Relaxed crystal structures

CuCl (F-43m), relaxed in r2SCAN:
{"group": "F-43m", "cell": {"a": 5.354}, "sites": [["Cu", "4a", 0, 0, 0], ["Cl", "4c", 0.25, 0.25, 0.25]]}

CuBr (F-43m), relaxed in r2SCAN-L:
{"group": "F-43m", "cell": {"a": 5.673}, "sites": [["Cu", "4a", 0, 0, 0], ["Br", "4c", 0.25, 0.25, 0.25]]}

Cu2IBr (I-42d), relaxed in r2SCAN:
{"group": "I-42d", "cell": {"a": 5.819, "c": 11.744}, "sites": [["Br", "4a", 0, 0, 0], ["I", "4b", 0, 0, 0.5], ["Cu", "8d", 0.2347, 0.25, 0.125]]}

CuAt (F-43m), relaxed in r2SCAN:
{"group": "F-43m", "cell": {"a": 6.235}, "sites": [["Cu", "4a", 0, 0, 0], ["At", "4c", 0.25, 0.25, 0.25]]}

Cu2AtI (I-42d), relaxed in r2SCAN:
{"group": "I-42d", "cell": {"a": 6.131, "c": 12.243}, "sites": [["I", "4a", 0, 0, 0], ["At", "4b", 0, 0, 0.5], ["Cu", "8d", 0.2331, 0.25, 0.125]]}

Cu2IBr (C2/m), relaxed in r2SCAN:
{"group": "I2/m", "cell": {"a": 10.151, "b": 3.959, "c": 11.428, "beta": 91.13}, "sites": [["Cu", "4i", 0.4044, 0, 0.0729], ["Cu", "4i", 0.0784, 0, 0.5879], ["Br", "4i", 0.578, 0, 0.2196], ["I", "4i", 0.2602, 0, 0.4346]]}

Cu2IBr (P3m1), relaxed in r2SCAN:
{"group": "P3m1", "cell": {"a": 4.034, "c": 7.177}, "sites": [["Cu", "1c", "2/3", "1/3", 0.107], ["Cu", "1b", "1/3", "2/3", 0.9226], ["I", "1b", "1/3", "2/3", 0.2814], ["Br", "1c", "2/3", "1/3", 0.7679]]}
